Relaxed structures from a DFT study of interstitial H in amorphous In-Ga oxide (In:Ga = 2:1)

They can include metastable forms and reference structures, such as a clean host or a free molecule. Learned potentials proposed many of the starting structures, and made any amorphous part.

A periodic cell (Ga24HIn48O108, charge +1), relaxed in HSE06:
181
Lattice="13.1454 0 0 0 13.1454 0 0 0 13.1454" pbc="T T T"
Ga 4.738 2.728 0.083
In 7.513 0.817 0.156
Ga 10.703 2.638 0.186
O 11.876 6.03 0.282
O 4.624 6.542 0.486
O 9.67 8.148 0.468
O 3.295 11.745 0.57
In 12.015 12.707 0.615
O 11.25 10.713 0.729
O 2.304 8.701 0.811
O 8.952 12.648 0.79
O 5.827 12.755 0.819
O 6.959 5.134 0.86
O 1.462 5.731 0.895
O 7.242 9.904 0.891
O 0.59 0.912 0.99
O 3.705 1.235 0.999
O 9.003 2.178 1.008
O 6.272 2.316 1.091
In 7.957 6.999 1.087
In 9.168 10.608 1.141
O 3.801 3.936 1.251
In 5.362 10.805 1.287
In 13.022 4.51 1.397
In 10.931 6.986 1.849
O 0.952 10.919 1.787
O 11.435 3.093 1.944
Ga 12.505 9.881 1.884
In 2.253 13.027 1.912
In 7.777 3.627 2.065
O 12.816 8.05 2.072
In 5.261 5.707 2.337
O 9.234 5.647 2.397
In 5.297 0.946 2.506
O 4.37 9.483 2.474
O 11.424 0.057 2.597
In 9.228 0.622 2.597
O 6.727 7.269 2.729
O 1.096 3.361 2.849
Ga 2.888 3.682 2.802
In 2.335 9.558 2.787
In 12.856 1.687 2.863
O 12.156 5.599 3.118
O 9.266 11.382 3.09
O 9.987 8.154 3.292
O 7.146 0.835 3.437
O 6.325 4.296 3.434
O 3.871 12.764 3.481
O 8.989 2.808 3.615
O 3.618 5.173 3.621
O 11.883 10.276 3.583
O 1.249 0.436 3.707
O 3.95 2.379 3.749
In 10.589 4.117 3.707
Ga 0.267 6.893 3.713
O 6.221 11.106 3.729
O 1.87 7.886 3.885
In 5.67 8.785 3.983
Ga 10.904 11.844 4.034
In 8.551 6.865 4.165
O 1.559 10.628 4.54
O 12.04 2.647 4.597
O 9.7 0.281 4.676
Ga 10.88 9 4.683
In 8.064 10.895 4.713
Ga 4.691 11.559 4.664
O 1.235 5.671 4.847
O 7.61 8.829 4.768
O 4.795 7.113 4.85
Ga 0.816 12.237 4.937
In 5.119 3.741 4.986
Ga 2.976 6.509 5.003
In 8.024 1.668 5.145
O 12.436 7.832 5.098
In 3.189 1.139 5.274
O 9.846 5.303 5.266
O 4.325 9.897 5.29
In 0.399 3.896 5.405
O 10.155 10.629 5.438
O 12.193 12.486 5.396
O 7.431 6.289 5.793
In 1.04 9.012 5.754
In 11.156 1.171 5.962
O 9.9 7.996 6.037
O 6.87 3.168 6.091
O 4.443 12.639 6.175
O 1.897 2.756 6.269
O 4.117 5.182 6.282
O 1.786 13.046 6.347
Ga 5.668 6.383 6.405
In 11.286 6.496 6.436
O 4.497 2.296 6.544
O 2.502 7.725 6.495
O 9.572 2.488 6.653
In 8.269 4.574 6.763
O 12.276 4.746 6.795
In 7.993 8.495 6.831
O 7.56 10.669 6.772
O 7.338 0.602 6.924
O 12.681 9.93 7.039
In 3.951 9.118 7.188
In 11.08 11.235 7.223
O 5.826 8.067 7.26
O 12.406 1.941 7.43
O 2.173 10.424 7.481
Ga 3.159 12.042 7.486
In 3.234 3.887 7.643
O 10.302 13.111 7.628
Ga 6.047 2.051 7.7
H 8.777 10.64 7.826
In 6.366 12.046 7.768
In 1.106 1.349 7.884
O 6.437 5.361 7.877
Ga 8.931 1.268 7.998
In 11.278 3.544 8.217
O 4.604 11.039 8.283
O 9.553 4.82 8.392
O 9.529 10.381 8.435
O 11.255 6.99 8.497
Ga 0.684 10.029 8.504
O 7.609 2.442 8.714
O 8.195 7.606 8.727
O 2.542 0.054 8.832
O 5.427 0.654 8.966
O 4.827 3.246 8.96
O 2.182 5.33 8.954
O 2.118 2.726 9.076
Ga 9.575 6.501 9.174
O 0.758 8.354 9.235
O 3.908 8.509 9.241
In 6.116 7.682 9.297
O 10.102 2.016 9.436
Ga 5.898 4.641 9.463
O 13 11.267 9.527
O 7.602 12.149 9.563
In 2.454 7.19 9.756
O 12.47 4.027 9.855
Ga 12.339 7.577 9.853
Ga 1.151 4.167 9.96
In 3.75 1.678 10.071
O 6.311 9.54 10.136
Ga 8.996 11.055 10.105
O 0.09 1.049 10.318
O 5.171 6.177 10.281
In 4.388 10.374 10.355
Ga 6.397 0.159 10.511
In 11.222 0.644 10.471
In 1.359 12.465 10.49
In 8.539 2.971 10.585
O 7.23 4.503 10.704
O 11.197 8.774 10.707
O 10.509 11.892 10.769
O 2.43 10.708 10.924
O 9.95 6.446 10.974
O 13.131 6.414 11.036
O 7.755 1.13 11.322
O 5.197 12.1 11.329
In 12.027 10.519 11.38
O 8.841 9.806 11.497
O 2.548 0.69 11.623
O 1.826 3.7 11.611
In 11.565 4.999 11.569
Ga 9.752 8.132 11.736
O 5.044 1.471 11.767
O 2.649 7.081 11.831
O 9.971 3.661 11.955
O 4.651 4.11 11.984
In 6.134 5.594 12.143
In 6.861 9.313 12.08
In 0.786 1.932 12.197
O 7.38 7.324 12.238
O 0.172 11.956 12.262
O 11.232 1.024 12.548
O 0.061 9.242 12.581
O 4.782 9.478 12.574
Ga 4.191 13.113 12.656
O 12.528 3.395 12.79
In 2.971 5.098 12.752
In 1.735 10.484 12.897
In 0.562 7.309 13.008
Ga 3.757 8.04 13.082

A periodic cell (Ga24HIn48O108, charge -1), relaxed in r2SCAN:
181
Lattice="13.1454 0 0 0 13.1454 0 0 0 13.1454" pbc="T T T"
Ga 4.723 2.576 0.037
In 7.698 0.886 0.127
H 1.958 12.471 0.086
Ga 10.743 2.71 0.159
O 11.864 6.062 0.303
O 9.665 8.239 0.496
O 3.888 11.322 0.531
O 4.639 6.472 0.577
In 11.875 12.782 0.554
O 11.356 10.684 0.717
O 9.231 12.694 0.722
O 2.39 8.683 0.789
O 3.914 0.974 0.927
O 7.151 5.437 0.854
O 7.269 9.792 0.882
O 6.206 12.712 0.885
O 0.468 1.025 1.01
O 9.063 2.246 1.016
O 6.324 2.36 1.034
O 1.473 5.739 0.971
In 7.748 7.499 1.039
In 9.25 10.592 1.023
O 3.413 3.54 1.068
In 13.018 4.527 1.448
In 5.578 10.832 1.706
O 1.061 10.822 1.826
In 2.264 12.97 1.787
In 10.844 6.934 1.862
Ga 12.581 9.879 1.919
O 11.438 3.108 1.95
In 7.849 3.807 2.007
O 12.803 8.032 2.034
In 5.376 0.959 2.503
O 4.542 9.206 2.508
O 11.418 0.046 2.617
In 9.261 0.667 2.623
O 9.307 5.496 2.592
In 5.293 5.952 2.568
Ga 2.866 3.595 2.777
In 2.517 9.531 2.777
In 12.857 1.67 2.885
O 6.854 7.379 2.866
O 1.057 3.378 3.04
O 9.28 11.327 3.019
O 12.161 5.603 3.163
O 3.995 12.492 3.179
O 6.21 4.216 3.255
O 9.986 8.132 3.33
O 7.165 0.678 3.481
O 8.944 2.743 3.615
O 3.594 5.078 3.575
O 11.921 10.259 3.603
O 1.379 0.436 3.707
O 3.958 2.278 3.722
Ga 0.288 6.909 3.669
In 10.54 4.107 3.757
O 6.225 11.029 3.772
O 1.895 7.89 3.855
Ga 10.914 11.817 4.014
In 5.766 8.782 4.213
In 8.598 6.866 4.335
O 1.637 10.658 4.539
O 11.964 2.61 4.598
O 9.648 0.178 4.708
O 4.796 7.009 4.693
Ga 10.92 8.982 4.699
In 8.116 10.935 4.694
Ga 4.615 11.558 4.651
In 5.121 3.739 4.942
O 1.232 5.705 4.853
Ga 0.82 12.234 4.92
Ga 2.959 6.486 5
O 7.707 8.798 4.998
O 12.475 7.836 5.079
In 7.986 1.622 5.163
In 3.03 1.218 5.313
In 0.379 3.893 5.3
O 4.28 9.889 5.286
O 12.191 12.5 5.319
O 9.873 5.276 5.422
O 10.159 10.603 5.44
O 7.237 5.864 5.526
In 1.068 9.034 5.72
In 11.113 1.118 5.967
O 6.8 3.11 6.082
O 9.966 7.987 6.084
O 4.261 12.698 6.056
O 1.845 2.777 6.242
O 4.108 5.192 6.26
Ga 5.694 6.34 6.401
O 1.647 13.049 6.415
In 11.37 6.5 6.47
O 2.519 7.712 6.466
O 4.432 2.313 6.569
O 9.505 2.438 6.645
O 7.391 10.797 6.631
In 8.236 4.491 6.811
O 12.354 4.745 6.809
O 7.287 0.608 6.943
O 12.653 9.919 6.986
In 8.328 8.945 7.12
O 5.792 8.022 7.189
In 3.947 9.102 7.197
In 10.989 11.156 7.314
O 12.358 1.968 7.366
O 2.145 10.399 7.457
Ga 3.075 12.059 7.452
In 3.198 3.893 7.62
Ga 6 2.05 7.699
O 10.3 13.085 7.688
O 6.433 5.364 7.928
In 6.379 12.041 7.851
Ga 8.87 1.223 8.033
In 0.992 1.324 8.002
In 11.277 3.55 8.195
O 4.548 11.074 8.215
O 9.508 4.737 8.492
O 11.254 6.95 8.545
Ga 0.636 10.04 8.466
O 9.583 10.131 8.453
O 7.567 2.49 8.695
O 8.198 7.547 8.691
O 2.558 0.061 8.841
O 2.154 5.378 8.893
O 5.433 0.624 8.996
O 2.074 2.771 9.035
O 4.795 3.236 9
Ga 9.563 6.457 9.188
O 0.701 8.378 9.233
O 3.878 8.475 9.22
In 6.126 7.658 9.259
O 10.082 2.029 9.389
Ga 5.861 4.636 9.515
O 12.968 11.279 9.489
O 7.763 12.31 9.471
In 2.386 7.202 9.798
O 6.415 9.632 9.828
O 12.439 4.052 9.85
Ga 1.121 4.223 9.908
Ga 12.284 7.625 9.915
Ga 9.024 11.015 9.964
O 0.036 1.072 10.087
In 3.7 1.651 10.073
In 11.2 0.584 10.343
O 5.173 6.19 10.345
In 4.383 10.322 10.261
Ga 6.494 0.202 10.517
In 8.602 3.081 10.516
In 1.309 12.513 10.519
O 7.243 4.562 10.714
O 10.488 11.868 10.716
O 11.102 8.742 10.816
O 2.498 10.84 10.908
O 9.895 6.431 10.993
O 13.144 6.451 11.042
O 7.838 1.226 11.289
In 12.004 10.489 11.402
O 5.644 11.84 11.386
O 2.386 0.901 11.54
O 8.817 9.956 11.536
O 1.772 3.784 11.556
In 11.559 5.069 11.568
O 5.082 1.219 11.728
Ga 9.509 8.118 11.726
O 2.628 6.967 11.854
In 6.771 9.65 11.903
O 9.956 3.743 11.969
O 4.734 4.044 12.036
O 7.466 7.574 12.069
O 4.771 9.118 12.076
In 0.697 1.996 12.154
In 6.19 5.641 12.189
O 13.141 12.051 12.173
O 11.289 1.149 12.41
O 0.254 9.273 12.427
O 12.522 3.494 12.786
In 2.962 5.017 12.77
Ga 4.668 12.79 12.808
In 1.886 10.546 12.918
Ga 3.785 7.951 13.024
In 0.588 7.341 13.058

A periodic cell (Ga24HIn48O108, charge -1), relaxed in HSE06:
181
Lattice="13.1454 0 0 0 13.1454 0 0 0 13.1454" pbc="T T T"
Ga 4.707 2.577 0.047
H 1.938 12.474 0.137
In 7.662 0.912 0.151
Ga 10.734 2.705 0.164
O 11.847 6.04 0.302
O 9.657 8.218 0.499
O 3.891 11.326 0.545
O 4.642 6.474 0.58
In 11.95 12.785 0.577
O 11.329 10.714 0.724
O 7.173 5.438 0.836
O 2.407 8.677 0.775
O 9.142 12.72 0.786
O 3.911 0.976 0.943
O 1.447 5.737 0.932
O 7.273 9.811 0.868
O 6.184 12.719 0.898
O 0.484 1.051 1.012
O 9.037 2.284 1.013
In 7.746 7.493 1.032
In 9.232 10.637 1.045
O 6.301 2.368 1.051
O 3.363 3.52 1.054
In 13.008 4.526 1.438
In 5.582 10.832 1.704
O 1.046 10.791 1.828
In 2.287 12.984 1.809
O 11.438 3.11 1.948
In 10.832 6.92 1.857
Ga 12.559 9.867 1.897
In 7.836 3.824 2.02
O 12.775 8.022 2.028
In 5.374 0.956 2.509
O 11.422 0.059 2.601
In 9.269 0.716 2.618
O 9.301 5.495 2.598
In 5.275 5.975 2.575
O 4.521 9.255 2.552
Ga 2.862 3.605 2.776
O 6.836 7.395 2.845
In 2.493 9.515 2.761
In 12.863 1.683 2.884
O 1.052 3.388 3.032
O 9.28 11.292 3.041
O 6.191 4.244 3.249
O 12.154 5.601 3.151
O 3.996 12.521 3.203
O 9.981 8.105 3.335
O 7.166 0.719 3.473
O 3.573 5.105 3.544
O 8.943 2.762 3.618
O 11.904 10.255 3.584
O 1.374 0.439 3.699
O 3.952 2.297 3.738
Ga 0.266 6.91 3.672
In 10.54 4.112 3.752
O 1.871 7.892 3.842
O 6.228 11.037 3.773
Ga 10.908 11.822 3.997
In 5.749 8.782 4.226
In 8.585 6.862 4.323
O 1.633 10.66 4.544
O 11.976 2.622 4.595
O 9.669 0.207 4.672
O 4.783 7.01 4.683
Ga 10.915 8.98 4.679
In 8.11 10.889 4.69
Ga 4.617 11.559 4.653
O 1.222 5.707 4.847
In 5.14 3.728 4.94
Ga 0.827 12.245 4.922
Ga 2.946 6.494 4.978
O 7.686 8.777 5.009
O 12.468 7.84 5.085
In 8 1.61 5.16
In 3.039 1.23 5.328
In 0.387 3.898 5.307
O 4.323 9.905 5.331
O 12.193 12.507 5.293
O 9.867 5.284 5.407
O 10.158 10.598 5.431
O 7.231 5.862 5.511
In 1.053 9.044 5.709
In 11.128 1.123 5.953
O 6.819 3.095 6.068
O 9.972 7.992 6.077
O 4.242 12.701 6.052
O 1.856 2.792 6.243
O 4.117 5.17 6.239
Ga 5.69 6.321 6.396
O 2.505 7.733 6.438
O 1.647 13.07 6.415
In 11.355 6.495 6.463
O 4.452 2.314 6.572
O 9.514 2.429 6.632
O 7.422 10.783 6.64
In 8.242 4.49 6.782
O 12.332 4.741 6.789
O 7.287 0.594 6.941
O 12.665 9.957 6.99
In 8.371 8.947 7.121
O 5.734 7.979 7.206
In 3.928 9.098 7.209
In 10.977 11.159 7.285
O 12.361 1.959 7.376
O 2.154 10.409 7.469
Ga 3.085 12.064 7.459
In 3.223 3.884 7.618
O 10.285 13.076 7.622
Ga 6.019 2.03 7.697
O 6.453 5.322 7.899
In 6.402 12.019 7.858
Ga 8.891 1.219 8.012
In 0.992 1.323 8.015
In 11.285 3.546 8.194
O 4.561 11.083 8.229
O 9.525 4.747 8.444
O 9.607 10.137 8.45
O 11.245 6.965 8.53
Ga 0.644 10.042 8.468
O 7.585 2.459 8.696
O 8.192 7.539 8.663
O 2.549 0.061 8.844
O 2.17 5.374 8.892
O 5.444 0.62 9.004
O 2.09 2.763 9.026
O 4.803 3.233 9.004
Ga 9.56 6.452 9.172
In 6.126 7.666 9.248
O 0.688 8.374 9.231
O 3.846 8.483 9.231
O 10.093 2.001 9.392
Ga 5.897 4.623 9.498
O 13.022 11.263 9.532
O 7.758 12.279 9.483
O 12.453 4.076 9.829
In 2.365 7.201 9.79
O 6.394 9.616 9.84
Ga 1.137 4.21 9.892
Ga 12.264 7.629 9.91
Ga 9.049 11.013 9.965
O 0.037 1.076 10.128
In 3.721 1.637 10.064
O 5.236 6.181 10.331
In 4.383 10.318 10.274
In 11.208 0.608 10.418
Ga 6.494 0.178 10.524
In 8.598 3.029 10.525
In 1.324 12.52 10.541
O 7.248 4.509 10.723
O 10.518 11.871 10.693
O 11.114 8.757 10.829
O 9.912 6.443 10.97
O 2.524 10.866 10.954
O 13.116 6.469 11.052
O 7.824 1.201 11.312
In 12.027 10.497 11.4
O 5.629 11.844 11.391
O 2.401 0.912 11.53
O 1.774 3.801 11.547
O 8.813 9.942 11.514
In 11.565 5.057 11.564
O 5.071 1.225 11.742
Ga 9.523 8.119 11.734
O 2.635 6.955 11.834
O 9.984 3.712 11.932
In 6.781 9.624 11.899
O 4.733 4.06 12.067
O 7.473 7.567 12.077
O 4.783 9.117 12.084
In 0.753 2.02 12.174
In 6.208 5.617 12.184
O 0.01 12.048 12.184
O 11.225 1.108 12.47
O 0.24 9.284 12.478
O 12.524 3.47 12.782
In 2.961 5.02 12.772
Ga 4.663 12.792 12.816
In 1.895 10.542 12.939
In 0.569 7.339 13.049
Ga 3.787 7.937 13

A periodic cell (Ga24HIn48O108, charge -1), relaxed in r2SCAN:
181
Lattice="13.1454 0 0 0 13.1454 0 0 0 13.1454" pbc="T T T"
Ga 4.779 2.726 0.083
In 7.58 0.885 0.153
Ga 10.81 2.598 0.223
O 4.688 6.597 0.185
O 11.85 5.965 0.328
O 9.573 8.201 0.506
O 3.374 11.706 0.495
O 2.399 8.549 0.573
O 11.294 10.672 0.678
In 12.235 12.612 0.726
O 7.084 5.442 0.843
O 8.99 12.676 0.775
O 5.91 12.773 0.786
O 3.776 1.26 0.948
O 1.524 5.787 0.917
O 7.174 9.857 0.88
O 9.081 2.229 1.015
O 6.357 2.397 1.038
In 7.595 7.581 1.022
In 9.194 10.612 0.993
O 0.716 0.943 1.065
O 3.818 3.99 1.3
In 13.07 4.531 1.455
In 5.362 10.963 1.649
O 0.788 11.139 1.72
In 10.787 6.911 1.832
Ga 12.548 9.839 1.895
In 2.315 12.934 1.916
O 11.503 3.071 1.985
In 7.899 3.814 2.015
O 12.712 8 1.961
In 5.213 5.747 2.317
In 3.115 7.743 2.393
O 4.568 9.258 2.394
In 5.348 1.028 2.485
O 11.476 0.049 2.635
In 9.275 0.661 2.587
O 9.332 5.441 2.581
In 12.91 1.699 2.905
Ga 2.97 3.593 2.873
O 6.775 7.271 2.86
O 1.144 3.398 2.968
O 9.302 11.282 3.01
O 4.049 12.469 3.095
O 6.226 4.161 3.222
O 12.203 5.579 3.19
O 7.158 0.695 3.416
O 9.97 8.075 3.354
O 8.975 2.742 3.641
O 11.925 10.228 3.604
H 1.333 10.679 3.611
O 4 2.225 3.748
Ga 0.215 6.965 3.721
O 6.198 11.03 3.73
O 1.39 0.524 3.812
In 10.571 4.098 3.777
O 1.626 8.185 3.781
O 3.658 4.916 3.973
Ga 10.895 11.792 4.006
In 5.715 8.75 4.103
In 8.526 6.84 4.294
O 12.037 2.636 4.637
O 1.524 10.858 4.554
In 8.077 10.862 4.643
Ga 4.597 11.537 4.609
O 9.654 0.198 4.661
Ga 10.877 8.96 4.712
O 1.275 5.793 4.882
In 5.215 3.807 5.001
O 4.722 7.16 5.037
O 7.641 8.758 4.962
In 7.978 1.571 5.134
O 12.414 7.829 5.146
Ga 0.726 12.43 5.053
In 0.41 3.972 5.334
Ga 3.038 6.334 5.337
O 4.257 9.891 5.262
In 3.034 1.286 5.37
O 9.866 5.28 5.421
O 10.13 10.586 5.418
O 12.106 12.512 5.371
O 7.188 5.775 5.461
In 1.086 9.062 5.68
In 11.088 1.154 5.969
O 4.165 12.7 5.98
O 6.834 3.065 6.105
O 9.901 7.987 6.121
O 1.831 2.82 6.315
O 4.173 5.26 6.533
Ga 5.801 6.408 6.491
In 11.314 6.504 6.511
O 1.61 13.111 6.514
O 4.448 2.332 6.595
O 2.453 7.722 6.599
O 7.408 10.785 6.611
O 9.508 2.45 6.665
In 8.3 4.455 6.77
O 12.336 4.751 6.832
O 7.279 0.588 6.935
O 12.658 9.981 6.932
In 8.271 8.922 7.145
In 4.04 9.086 7.141
O 5.978 8.098 7.295
In 10.941 11.155 7.287
O 12.341 1.909 7.447
O 2.139 10.399 7.409
Ga 3.077 12.055 7.432
O 10.227 13.07 7.598
Ga 6.033 2.028 7.7
In 3.225 3.843 7.691
O 6.622 5.358 7.905
In 6.437 12.011 7.874
Ga 8.888 1.193 8.042
In 0.987 1.326 8.096
In 11.3 3.534 8.234
O 4.566 11.087 8.155
Ga 0.612 10.049 8.428
O 9.526 4.692 8.521
O 9.563 10.154 8.47
O 11.213 6.904 8.583
O 7.595 2.422 8.732
O 8.249 7.602 8.831
O 2.591 0.029 8.87
O 2.086 5.301 8.874
O 5.44 0.625 8.986
O 4.87 3.25 9.002
O 2.133 2.71 9.138
O 0.623 8.376 9.193
O 3.923 8.506 9.186
Ga 9.532 6.396 9.254
O 10.125 1.968 9.428
Ga 5.965 4.649 9.449
In 6.193 7.753 9.366
In 2.362 7.221 9.495
O 12.964 11.267 9.499
O 7.758 12.312 9.52
O 12.482 3.959 9.905
Ga 12.227 7.623 9.929
O 6.409 9.753 9.863
Ga 1.151 4.172 9.995
Ga 9.055 11.042 9.992
In 3.774 1.649 10.084
In 4.349 10.423 10.211
O 0.129 1.043 10.257
O 5.232 6.187 10.25
Ga 6.477 0.229 10.53
In 11.245 0.653 10.542
In 8.618 3.017 10.534
In 1.374 12.413 10.492
O 7.313 4.554 10.696
O 10.534 11.902 10.727
O 11.053 8.749 10.826
O 2.422 10.669 10.897
O 13.05 6.415 11.048
O 9.879 6.385 11.062
O 7.855 1.187 11.32
O 5.405 12.004 11.336
In 11.978 10.505 11.43
O 2.584 0.665 11.633
O 1.872 3.689 11.623
In 11.546 4.989 11.594
O 2.566 6.93 11.565
O 8.821 10.011 11.582
O 5.133 1.405 11.733
Ga 9.463 8.111 11.731
In 6.76 9.754 11.922
O 10.05 3.572 11.96
O 4.734 4.085 11.992
O 7.422 7.644 12.011
In 6.239 5.655 12.109
O 4.715 9.406 12.119
In 0.836 1.901 12.226
O 0.213 11.955 12.219
O 0.127 9.241 12.498
O 11.426 0.984 12.626
Ga 3.747 7.974 12.56
In 3.023 5.096 12.708
Ga 4.316 13.056 12.662
O 12.612 3.4 12.829
In 0.505 7.295 12.979
In 1.786 10.458 12.955

A periodic cell (Ga24HIn48O108, charge -1), relaxed in HSE06:
181
Lattice="13.1454 0 0 0 13.1454 0 0 0 13.1454" pbc="T T T"
Ga 4.757 2.73 0.099
O 4.683 6.582 0.128
In 7.549 0.922 0.164
Ga 10.798 2.599 0.22
O 11.851 5.946 0.326
O 9.612 8.149 0.504
O 3.363 11.722 0.511
O 2.418 8.55 0.569
O 11.229 10.734 0.648
In 12.25 12.628 0.737
O 8.932 12.727 0.824
O 5.899 12.77 0.784
O 7.07 5.432 0.852
O 1.501 5.773 0.882
O 7.208 9.862 0.864
O 3.767 1.25 0.961
O 9.056 2.271 1.012
In 7.665 7.521 1.038
In 9.163 10.68 1.021
O 0.718 0.948 1.063
O 6.329 2.399 1.064
O 3.787 3.978 1.3
In 13.069 4.518 1.447
In 5.398 10.965 1.653
O 0.772 11.163 1.725
In 10.804 6.881 1.844
Ga 12.543 9.806 1.762
In 2.313 12.939 1.926
O 11.5 3.064 1.979
In 7.867 3.831 2.038
O 12.704 7.964 2.011
In 5.186 5.799 2.345
In 3.16 7.754 2.388
O 4.571 9.31 2.433
In 5.334 1.01 2.489
O 11.465 0.074 2.62
In 9.268 0.719 2.594
O 9.328 5.441 2.573
In 12.912 1.706 2.904
O 1.139 3.387 2.936
Ga 2.964 3.578 2.877
O 6.812 7.302 2.856
O 9.28 11.294 3.025
O 4.045 12.469 3.102
O 6.199 4.218 3.238
O 12.206 5.56 3.184
O 9.963 8.054 3.34
O 7.146 0.747 3.418
O 11.888 10.223 3.496
O 8.965 2.768 3.641
H 1.252 10.692 3.598
O 3.994 2.202 3.75
Ga 0.218 6.966 3.705
O 6.212 11.055 3.74
O 1.387 0.524 3.811
In 10.572 4.104 3.763
O 1.665 8.144 3.781
O 3.609 4.848 4.042
Ga 10.905 11.796 3.958
In 5.716 8.743 4.114
In 8.531 6.853 4.294
O 1.468 10.846 4.538
O 9.657 0.235 4.644
O 12.048 2.649 4.633
In 8.079 10.853 4.65
Ga 4.598 11.533 4.604
Ga 10.892 8.97 4.651
O 1.254 5.792 4.894
In 5.198 3.785 4.997
O 4.729 7.128 5.002
O 7.634 8.771 4.973
In 7.981 1.579 5.136
O 12.421 7.847 5.128
Ga 0.729 12.439 5.06
Ga 3.033 6.324 5.325
O 4.293 9.896 5.287
O 12.103 12.527 5.33
In 3.032 1.291 5.383
In 0.408 3.977 5.356
O 9.876 5.284 5.401
O 10.152 10.589 5.382
O 7.22 5.811 5.482
In 1.088 9.052 5.657
In 11.098 1.159 5.956
O 4.138 12.692 5.975
O 6.84 3.074 6.094
O 9.916 8.001 6.087
O 1.839 2.831 6.317
O 4.17 5.271 6.549
Ga 5.793 6.397 6.48
In 11.312 6.513 6.481
O 1.603 13.127 6.52
O 4.459 2.335 6.59
O 2.458 7.739 6.569
O 7.451 10.794 6.627
O 9.518 2.451 6.651
In 8.306 4.468 6.752
O 12.323 4.763 6.828
O 7.284 0.591 6.939
O 12.673 10.017 6.929
In 8.302 8.921 7.126
In 4.022 9.095 7.155
In 10.926 11.151 7.245
O 5.934 8.085 7.283
O 12.347 1.916 7.446
O 2.147 10.408 7.416
Ga 3.085 12.056 7.446
O 10.233 13.068 7.57
Ga 6.046 2.031 7.702
In 3.24 3.84 7.69
O 6.627 5.343 7.897
In 6.449 12.01 7.872
Ga 8.912 1.212 8.02
In 0.98 1.317 8.117
In 11.313 3.543 8.234
O 4.58 11.096 8.178
Ga 0.615 10.048 8.424
O 9.551 4.714 8.473
O 11.214 6.945 8.547
O 9.585 10.153 8.456
O 7.615 2.416 8.727
O 8.242 7.593 8.779
O 2.574 0.018 8.882
O 2.106 5.297 8.884
O 5.447 0.636 8.984
O 4.875 3.248 8.999
O 2.146 2.698 9.131
Ga 9.544 6.41 9.217
O 0.634 8.369 9.184
O 3.9 8.51 9.188
In 6.188 7.737 9.322
O 10.133 1.956 9.434
Ga 5.984 4.639 9.444
In 2.361 7.216 9.501
O 7.726 12.255 9.546
O 13.008 11.226 9.555
O 12.498 3.993 9.89
Ga 12.231 7.619 9.905
O 6.385 9.701 9.899
Ga 1.172 4.159 9.99
Ga 9.066 11.021 9.986
In 3.785 1.639 10.085
O 5.273 6.183 10.242
In 4.355 10.411 10.241
O 0.12 1.028 10.275
Ga 6.46 0.203 10.532
In 8.612 2.981 10.546
In 1.385 12.397 10.518
In 11.242 0.648 10.567
O 7.308 4.511 10.711
O 10.54 11.894 10.715
O 11.124 8.755 10.86
O 9.917 6.403 11.015
O 2.428 10.653 10.955
O 13.033 6.447 11.066
O 7.823 1.17 11.33
O 5.327 12.042 11.31
O 8.83 9.95 11.54
In 11.98 10.516 11.475
O 2.571 0.677 11.626
O 1.87 3.697 11.624
In 11.559 4.983 11.593
O 2.551 6.946 11.56
O 5.109 1.421 11.749
Ga 9.523 8.1 11.747
O 10.067 3.563 11.932
In 6.792 9.626 11.929
O 4.724 4.085 12.007
In 6.238 5.632 12.113
O 7.458 7.583 12.053
O 4.74 9.404 12.145
In 0.854 1.91 12.227
O 0.215 11.942 12.235
Ga 3.752 7.973 12.546
O 11.386 0.969 12.641
In 3.028 5.106 12.715
Ga 4.301 13.062 12.667
O 12.611 3.381 12.825
O 0.035 9.28 12.782
In 0.499 7.288 12.985
In 1.798 10.464 13.001
